Relaxed crystal structures

C3S2 (Cmce), relaxed in optB86b-vdW:
{"group": "Cmce", "cell": {"a": 6.161, "b": 5.154, "c": 13.002}, "sites": [["C", "4a", 0, 0, 0], ["C", "8f", 0, 0.1736, 0.0706], ["S", "8f", 0, 0.1161, 0.6573]]}

Ac2C2I (C2/c), relaxed in optB86b-vdW:
{"group": "C2/c", "cell": {"a": 16.58, "b": 4.424, "c": 7.114, "beta": 99.73}, "sites": [["Ac", "8f", 0.1568, 0.1947, 0.1544], ["C", "8f", 0.226, 0.3623, 0.5272], ["I", "4e", 0, 0.6983, 0.25]]}

CaAg2(CO3)2 (R-3), relaxed in optB86b-vdW:
{"group": "R-3", "cell": {"a": 5.22, "c": 17.491}, "sites": [["Ag", "6c", 0, 0, 0.2036], ["Ca", "3a", 0, 0, 0], ["C", "6c", 0, 0, 0.4137], ["O", "18f", 0.0537, 0.2708, 0.5861]]}

CaAg2(CO3)2 (P-1), relaxed in optB86b-vdW:
{"group": "P-1", "cell": {"a": 5.326, "b": 5.274, "c": 6.2, "alpha": 106.45, "beta": 94.86, "gamma": 120.54}, "sites": [["Ca", "1a", 0, 0, 0], ["Ag", "2i", 0.7909, 0.5245, 0.3617], ["C", "2i", 0.4032, 0.7792, 0.2399], ["O", "2i", 0.3529, 0.5216, 0.2679], ["O", "2i", 0.6594, -0.0256, 0.2141], ["O", "2i", 0.1928, 0.8347, 0.2405]]}

K2Cd(CO3)2 (R-3m), relaxed in optB86b-vdW:
{"group": "R-3m", "cell": {"a": 5.331, "c": 17.838}, "sites": [["K", "6c", 0, 0, 0.2095], ["Cd", "3a", 0, 0, 0], ["C", "6c", 0, 0, 0.4118], ["O", "18h", 0.1406, 0.8594, 0.5863]]}
